Relaxed structures: Cs2SnCl4Br2

Films of Cs2SnCl4Br2 with (100) faces were cut to different thicknesses. Each has the bulk's composition, and bare surfaces. Indices refer to the conventional cell of the ordered crystal (I4/mmm). On the cubic axes of the simpler crystal in which Cl and Br aren't told apart, (100) is of the type {110}. The in-plane lattice was held at the bulk's, and all atoms relaxed.

The (100) surface of Cs2SnCl4Br2 (I4/mmm), 3.8 Å film, relaxed in HSE06:
9
Lattice="7.7279 0 0 0 10.6432 0 0 0 16.4804" pbc="T T F"
Cl 2.103 5.322 6.521
Cl 5.625 5.322 6.521
Br 3.864 2.706 8.24
Cs 0 3.095 8.24
Sn 3.864 5.322 8.24
Cs 0 7.548 8.24
Br 3.864 7.937 8.24
Cl 2.103 5.322 9.959
Cl 5.625 5.322 9.959

The (100) surface of Cs2SnCl4Br2 (I4/mmm), 3.8 Å film, relaxed in PBEsol:
9
Lattice="7.514 0 0 0 10.3093 0 0 0 16.4804" pbc="T T F"
Cl 1.996 5.155 6.516
Cl 5.518 5.155 6.516
Br 3.757 2.538 8.24
Cs 0 2.96 8.24
Sn 3.757 5.155 8.24
Cs 0 7.35 8.24
Br 3.757 7.771 8.24
Cl 1.996 5.155 9.964
Cl 5.518 5.155 9.964

The (100) surface of Cs2SnCl4Br2 (I4/mmm), 3.8 Å film, relaxed in r2SCAN:
9
Lattice="7.615 0 0 0 10.4455 0 0 0 16.4804" pbc="T T F"
Cl 2.047 5.223 6.514
Cl 5.568 5.223 6.514
Br 3.807 2.595 8.24
Cs 0 2.976 8.24
Sn 3.807 5.223 8.24
Cs 0 7.47 8.24
Br 3.807 7.85 8.24
Cl 2.047 5.223 9.966
Cl 5.568 5.223 9.966

The (100) surface of Cs2SnCl4Br2 (I4/mmm), 7.5 Å film, relaxed in HSE06:
18
Lattice="7.7279 0 0 0 10.6432 0 0 0 20.2374" pbc="T T F"
Cl 2.059 5.322 6.564
Cl 5.669 5.322 6.564
Br 3.864 2.714 8.205
Sn 3.864 5.322 8.187
Br 3.864 7.929 8.205
Cs 0 2.879 8.355
Cs 0 7.764 8.355
Cl 2.17 5.322 10.016
Cl 5.558 5.322 10.016
Cl 1.694 0 10.221
Cl 6.034 0 10.221
Cs 3.864 2.442 11.882
Cs 3.864 8.201 11.882
Br 0 2.608 12.032
Br 0 8.036 12.032
Sn 0 0 12.051
Cl 1.805 0 13.673
Cl 5.923 0 13.673

The (100) surface of Cs2SnCl4Br2 (I4/mmm), 7.5 Å film, relaxed in PBEsol:
18
Lattice="7.514 0 0 0 10.3093 0 0 0 20.2374" pbc="T T F"
Cl 1.941 5.155 6.595
Cl 5.573 5.155 6.595
Br 3.757 2.547 8.233
Sn 3.757 5.155 8.211
Br 3.757 7.762 8.233
Cs 0 2.767 8.402
Cs 0 7.542 8.402
Cl 2.065 5.155 10.053
Cl 5.449 5.155 10.053
Cl 1.692 0 10.185
Cl 5.822 0 10.185
Cs 3.757 2.388 11.835
Cs 3.757 7.922 11.835
Sn 0 0 12.027
Br 0 2.607 12.004
Br 0 7.702 12.004
Cl 1.816 0 13.642
Cl 5.698 0 13.642

The (100) surface of Cs2SnCl4Br2 (I4/mmm), 7.5 Å film, relaxed in r2SCAN:
18
Lattice="7.615 0 0 0 10.4455 0 0 0 20.2374" pbc="T T F"
Cl 1.998 5.223 6.552
Cl 5.617 5.223 6.552
Br 3.807 2.607 8.206
Sn 3.807 5.223 8.179
Br 3.807 7.839 8.206
Cs 0 2.786 8.356
Cs 0 7.659 8.356
Cl 2.107 5.223 10.016
Cl 5.508 5.223 10.016
Cl 1.7 0 10.221
Cl 5.915 0 10.221
Cs 3.807 2.437 11.882
Cs 3.807 8.009 11.882
Br 0 2.616 12.032
Br 0 7.83 12.032
Sn 0 0 12.059
Cl 1.809 0 13.685
Cl 5.806 0 13.685

The (100) surface of Cs2SnCl4Br2 (I4/mmm), 11.3 Å film, relaxed in HSE06:
27
Lattice="7.7279 0 0 0 10.6432 0 0 0 23.9944" pbc="T T F"
Cl 2.066 5.322 6.472
Cl 5.662 5.322 6.472
Sn 3.864 5.322 8.104
Br 3.864 2.716 8.161
Br 3.864 7.927 8.161
Cs 0 2.897 8.278
Cs 0 7.746 8.278
Cl 2.153 5.322 9.917
Cl 5.575 5.322 9.917
Cl 1.725 0 10.253
Cl 6.003 0 10.253
Sn 0 0 11.997
Br 0 2.607 11.997
Cs 3.864 2.694 11.997
Cs 3.864 7.949 11.997
Br 0 8.037 11.997
Cl 1.725 0 13.741
Cl 6.003 0 13.741
Cl 2.153 5.322 14.077
Cl 5.575 5.322 14.077
Cs 0 2.897 15.716
Cs 0 7.746 15.716
Br 3.864 2.716 15.833
Br 3.864 7.927 15.833
Sn 3.864 5.322 15.89
Cl 2.066 5.322 17.523
Cl 5.662 5.322 17.523

The (100) surface of Cs2SnCl4Br2 (I4/mmm), 11.3 Å film, relaxed in PBEsol:
27
Lattice="7.514 0 0 0 10.3093 0 0 0 23.9944" pbc="T T F"
Cl 1.95 5.155 6.562
Cl 5.564 5.155 6.562
Sn 3.757 5.155 8.192
Br 3.757 2.549 8.252
Br 3.757 7.76 8.252
Cs 0 2.782 8.368
Cs 0 7.527 8.368
Cl 2.047 5.155 10.014
Cl 5.467 5.155 10.014
Cl 1.729 0 10.248
Cl 5.785 0 10.248
Sn 0 0 11.997
Br 0 2.606 11.997
Cs 3.757 2.602 11.997
Br 0 7.704 11.997
Cs 3.757 7.707 11.997
Cl 1.729 0 13.746
Cl 5.785 0 13.746
Cl 2.047 5.155 13.98
Cl 5.467 5.155 13.98
Cs 0 2.782 15.627
Cs 0 7.527 15.627
Br 3.757 2.549 15.742
Br 3.757 7.76 15.742
Sn 3.757 5.155 15.802
Cl 1.95 5.155 17.432
Cl 5.564 5.155 17.432

The (100) surface of Cs2SnCl4Br2 (I4/mmm), 11.3 Å film, relaxed in r2SCAN:
27
Lattice="7.615 0 0 0 10.4455 0 0 0 23.9944" pbc="T T F"
Cl 2.007 5.223 6.502
Cl 5.608 5.223 6.502
Sn 3.807 5.223 8.142
Br 3.807 2.608 8.198
Br 3.807 7.838 8.198
Cs 0 2.801 8.299
Cs 0 7.644 8.299
Cl 2.092 5.223 9.96
Cl 5.523 5.223 9.96
Cl 1.734 0 10.248
Cl 5.881 0 10.248
Sn 0 0 11.997
Br 0 2.612 11.997
Cs 3.807 2.637 11.997
Br 0 7.834 11.997
Cs 3.807 7.809 11.997
Cl 1.734 0 13.746
Cl 5.881 0 13.746
Cl 2.092 5.223 14.034
Cl 5.523 5.223 14.034
Cs 0 2.801 15.695
Cs 0 7.644 15.695
Br 3.807 2.608 15.796
Br 3.807 7.838 15.796
Sn 3.807 5.223 15.852
Cl 2.007 5.223 17.493
Cl 5.608 5.223 17.493

The (100) surface of Cs2SnCl4Br2 (I4/mmm), 15.0 Å film, relaxed in HSE06:
36
Lattice="7.7279 0 0 0 10.6432 0 0 0 27.7514" pbc="T T F"
Cl 2.065 5.322 6.429
Cl 5.663 5.322 6.429
Br 3.864 2.717 8.115
Sn 3.864 5.322 8.06
Br 3.864 7.926 8.115
Cs 0 2.898 8.23
Cs 0 7.746 8.23
Cl 2.154 5.322 9.875
Cl 5.574 5.322 9.875
Cl 1.72 0 10.166
Cl 6.008 0 10.166
Sn 0 0 11.918
Br 0 2.605 11.946
Cs 3.864 2.676 11.929
Br 0 8.039 11.946
Cs 3.864 7.967 11.929
Cl 1.742 0 13.644
Cl 5.986 0 13.644
Cl 2.122 5.322 14.107
Cl 5.606 5.322 14.107
Cs 0 2.645 15.822
Br 3.864 2.717 15.805
Sn 3.864 5.322 15.833
Br 3.864 7.926 15.805
Cs 0 7.998 15.822
Cl 2.144 5.322 17.585
Cl 5.584 5.322 17.585
Cl 1.71 0 17.876
Cl 6.018 0 17.876
Cs 3.864 2.424 19.521
Cs 3.864 8.219 19.521
Br 0 2.604 19.636
Br 0 8.039 19.636
Sn 0 0 19.691
Cl 1.799 0 21.323
Cl 5.929 0 21.323

The (100) surface of Cs2SnCl4Br2 (I4/mmm), 15.0 Å film, relaxed in PBEsol:
36
Lattice="7.514 0 0 0 10.3093 0 0 0 27.7514" pbc="T T F"
Cl 1.948 5.155 6.568
Cl 5.566 5.155 6.568
Sn 3.757 5.155 8.196
Br 3.757 2.55 8.253
Br 3.757 7.759 8.253
Cs 0 2.78 8.375
Cs 0 7.529 8.375
Cl 2.049 5.155 10.021
Cl 5.465 5.155 10.021
Cl 1.724 0 10.224
Cl 5.79 0 10.224
Sn 0 0 11.983
Br 0 2.604 12.011
Cs 3.757 2.59 11.978
Br 0 7.706 12.011
Cs 3.757 7.72 11.978
Cl 1.747 0 13.712
Cl 5.767 0 13.712
Cl 2.01 5.155 14.039
Cl 5.504 5.155 14.039
Br 3.757 2.551 15.74
Br 3.757 7.758 15.74
Cs 0 2.565 15.773
Sn 3.757 5.155 15.768
Cs 0 7.744 15.773
Cl 2.033 5.155 17.527
Cl 5.481 5.155 17.527
Cl 1.708 0 17.73
Cl 5.806 0 17.73
Cs 3.757 2.374 19.376
Cs 3.757 7.935 19.376
Br 0 2.605 19.498
Br 0 7.705 19.498
Sn 0 0 19.556
Cl 1.809 0 21.183
Cl 5.705 0 21.183

The (100) surface of Cs2SnCl4Br2 (I4/mmm), 15.0 Å film, relaxed in r2SCAN:
36
Lattice="7.615 0 0 0 10.4455 0 0 0 27.7514" pbc="T T F"
Cl 2.005 5.223 6.482
Cl 5.61 5.223 6.482
Sn 3.807 5.223 8.119
Br 3.807 2.608 8.172
Br 3.807 7.837 8.172
Cs 0 2.8 8.283
Cs 0 7.646 8.283
Cl 2.094 5.223 9.941
Cl 5.521 5.223 9.941
Cl 1.729 0 10.205
Cl 5.886 0 10.205
Sn 0 0 11.964
Br 0 2.611 11.984
Cs 3.807 2.624 11.954
Br 0 7.835 11.984
Cs 3.807 7.822 11.954
Cl 1.748 0 13.696
Cl 5.867 0 13.696
Cl 2.059 5.223 14.056
Cl 5.556 5.223 14.056
Cs 0 2.599 15.797
Br 3.807 2.612 15.767
Sn 3.807 5.223 15.788
Cs 0 7.846 15.797
Br 3.807 7.834 15.767
Cl 2.079 5.223 17.547
Cl 5.536 5.223 17.547
Cl 1.714 0 17.81
Cl 5.901 0 17.81
Cs 3.807 2.423 19.468
Cs 3.807 8.023 19.468
Sn 0 0 19.633
Br 0 2.614 19.579
Br 0 7.831 19.579
Cl 1.802 0 21.27
Cl 5.813 0 21.27
